Relaxed crystal structures

GaMoO4 (C2/m), relaxed in r2SCAN:
{"group": "C2/m", "cell": {"a": 9.245, "b": 5.828, "c": 4.629, "beta": 92.26}, "sites": [["Mo", "4g", 0, 0.2739, 0], ["Ga", "4i", 0.2352, 0, 0.5129], ["O", "8j", 0.1471, 0.2559, 0.2966], ["O", "4i", 0.3878, 0, 0.2147], ["O", "4i", 0.0932, 0, 0.8081]]}

SnMoO4 (C2/c), relaxed in r2SCAN:
{"group": "I2/a", "cell": {"a": 5.198, "b": 12.354, "c": 5.674, "beta": 92.84}, "sites": [["Mo", "4e", 0.25, 0.1368, 0], ["Sn", "4e", 0.25, 0.648, 0], ["O", "8f", 0.5084, 0.2175, 0.1485], ["O", "8f", 0.3801, 0.4432, 0.2876]]}

PbMoO4 (P2/c), relaxed in r2SCAN:
{"group": "P2/c", "cell": {"a": 5.332, "b": 6.831, "c": 5.022, "beta": 85.37}, "sites": [["Mo", "2e", 0, 0.162, 0.25], ["Pb", "2f", 0.5, 0.7049, 0.25], ["O", "4g", 0.1973, 0.9168, 0.4361], ["O", "4g", 0.2231, 0.324, 0.3635]]}

PbMoO4 (P-1), relaxed in r2SCAN:
{"group": "P-1", "cell": {"a": 5.335, "b": 6.814, "c": 5.036, "alpha": 91.34, "beta": 85.82, "gamma": 90.43}, "sites": [["Mo", "2i", -0.0075, 0.1624, 0.2506], ["Pb", "2i", 0.515, 0.7047, 0.2459], ["O", "2i", 0.1958, 0.9049, 0.4401], ["O", "2i", 0.8043, 0.9252, 0.0699], ["O", "2i", 0.2451, 0.3067, 0.3598], ["O", "2i", 0.7979, 0.3399, 0.1352]]}
